Relaxed crystal structures

Ga2Se5 (Pnn2), relaxed in r2SCAN+rVV10:
{"group": "Pnn2", "cell": {"a": 6.249, "b": 15.019, "c": 3.807}, "sites": [["Ga", "4c", 0.1214, 0.2088, 0.5], ["Se", "4c", 0.7278, 0.1974, 0.4987], ["Se", "4c", 0.2644, 0.0633, 0.4792], ["Se", "2a", 0, 0, 0.0842]]}

GaSe2 (P21/c), relaxed in r2SCAN+rVV10:
{"group": "P2_1/n", "cell": {"a": 6.026, "b": 13.2, "c": 3.816, "beta": 89.8}, "sites": [["Ga", "4e", 0.0146, 0.1975, 0.1935], ["Se", "4e", 0.6069, 0.1916, 0.1902], ["Se", "4e", 0.1695, 0.0359, 0.1069]]}

GaSe (Pnnm), relaxed in r2SCAN+rVV10:
{"group": "Pnnm", "cell": {"a": 5.013, "b": 9.915, "c": 3.824}, "sites": [["Ga", "4g", 0.0933, 0.1161, 0], ["Se", "4g", 0.8936, 0.3421, 0]]}

Ga2Se5 (P21212), relaxed in r2SCAN+rVV10:
{"group": "P2_12_12", "cell": {"a": 6.243, "b": 14.994, "c": 3.811}, "sites": [["Ga", "4c", 0.1203, 0.209, 0.2435], ["Se", "4c", 0.7266, 0.197, 0.2591], ["Se", "4c", 0.2651, 0.0637, 0.217], ["Se", "2a", 0, 0, 0.8258]]}
